Relaxed structures from a DFT study of a vacancy of O in GeO2 (P3121)

They can include metastable forms, forms that only their symmetry keeps from distorting, and reference structures, such as a clean host or a free molecule. Many lattices were held, and may come from another functional. Learned potentials proposed many of the starting structures, and made any amorphous part.

A supercell with the defect (42 Ge and 83 O atoms, charge +2), relaxed in r2SCAN:
125
Lattice="-2.4936 4.3191 -11.3491 12.4682 -4.3191 0 -9.9746 -8.6383 0" pbc="T T T"
Ge -3.699 -6.279 -11.281
Ge -3.612 2.421 -11.26
O -9.24 -4.682 -10.9
O 0.758 -4.646 -10.851
O 3.177 -0.394 -10.923
O -6.731 -0.295 -10.855
O -1.731 -0.342 -10.854
O -4.429 -4.753 -10.819
O 8.261 -0.332 -10.752
O 1.202 -7.258 -9.967
O -1.346 -3.016 -10.041
O -6.292 -2.865 -9.957
O -3.827 -7.303 -9.862
O 3.722 -2.938 -9.927
O 1.23 1.379 -9.902
O -3.69 1.379 -9.85
Ge 2.162 -0.093 -9.551
Ge -0.276 -4.29 -9.48
Ge -10.206 -4.235 -9.504
Ge -5.386 -4.263 -9.433
Ge 4.769 -4.253 -9.43
Ge -2.661 0.034 -9.413
Ge 7.222 0.039 -9.384
O -1.281 -5.63 -8.967
O -6.638 -5.438 -9.019
O 1.139 -1.381 -8.995
O -1.227 3.06 -8.966
O 3.718 -5.568 -8.947
O -3.719 -1.272 -8.935
O 6.241 -1.324 -8.906
O -9.167 -3.895 -8.126
O -4.328 -3.939 -8.075
O 0.714 -3.946 -8.066
O -1.507 0.393 -8.109
O 3.081 0.49 -8.143
O 5.799 -3.928 -8.047
O -1.845 -8.162 -7.936
Ge -7.271 -6.485 -7.808
Ge 3.92 -6.659 -7.595
Ge -1.073 -6.645 -7.557
Ge -3.62 -2.404 -7.598
Ge 1.383 -2.408 -7.577
Ge -0.957 1.98 -7.631
Ge 6.449 -2.387 -7.526
O 0.584 -6.954 -7.076
O -9.156 -6.636 -7.123
O -6.901 -2.635 -7.091
O -1.949 -2.64 -7.126
O 3.059 -2.587 -7.112
O 8.129 -2.617 -7.068
O 0.741 -10.46 -6.159
O 3.091 -6.061 -6.164
O -6.928 -5.983 -6.156
O -1.797 -5.794 -6.192
O -4.405 -1.742 -6.174
O 0.545 -1.72 -6.194
O 5.579 -1.728 -6.146
Ge 1.433 -6.291 -5.691
Ge 6.4 -6.293 -5.691
Ge -1.127 -1.96 -5.736
Ge 3.903 -1.967 -5.696
Ge 9.024 -2.022 -5.683
Ge -8.522 -6.159 -5.412
O 0.862 -4.711 -5.164
O 5.768 -4.749 -5.178
O -1.705 -0.423 -5.152
O 3.237 -0.429 -5.18
O -1.53 -9.097 -5.134
O 3.218 -8.973 -5.015
O -3.95 -4.671 -4.864
Ge -2.751 -5.911 -4.769
O -1.311 -3.081 -4.376
O -8.817 -7.416 -4.266
O -3.512 -7.386 -4.274
O 1.138 -7.306 -4.284
O -6.254 -3.083 -4.341
O 8.754 -3.055 -4.294
O 3.707 -3.044 -4.321
Ge -2.595 -8.812 -3.777
Ge 4.734 -4.368 -3.814
Ge 9.758 -4.382 -3.755
Ge -0.175 -4.278 -3.844
Ge 2.24 -0.095 -3.784
Ge 2.135 -8.6 -3.664
Ge -5.213 -4.304 -3.678
O -1.382 -5.65 -3.432
O -6.261 -5.669 -3.32
O 3.696 -5.686 -3.305
O -3.729 -1.4 -3.275
O 1.197 -1.41 -3.29
O 6.254 -1.397 -3.292
O 1.122 -9.951 -3.228
O -6.752 -8.288 -2.4
O -1.632 -8.327 -2.376
O 5.712 -3.997 -2.402
O 3.137 -8.224 -2.283
O 0.624 -3.96 -2.338
O 10.714 -3.958 -2.345
O -4.32 -3.91 -2.22
Ge -6.141 -6.723 -1.907
Ge -1.154 -6.735 -1.889
Ge 3.859 -6.682 -1.87
Ge 6.342 -2.456 -1.882
Ge 1.29 -11.017 -1.83
Ge -3.611 -2.357 -1.808
Ge 1.314 -2.407 -1.847
O 0.532 -6.777 -1.485
O 2.97 -11.208 -1.379
O 5.515 -6.977 -1.387
O -4.468 -6.899 -1.416
O 2.964 -2.701 -1.349
O 7.986 -2.676 -1.334
O -1.966 -2.612 -1.278
O -2.008 -5.948 -0.601
O 0.448 -10.324 -0.453
O -6.968 -6.015 -0.536
O 3.029 -5.956 -0.501
O 8.003 -5.92 -0.48
O 0.522 -1.66 -0.481
O 5.469 -1.728 -0.549
Ge 3.839 -10.524 -0.021
Ge 6.358 -6.269 -0.019
Ge -3.663 -6.175 -0.032
Ge 1.368 -6.213 -0.024
Ge 3.821 -1.937 -0.023
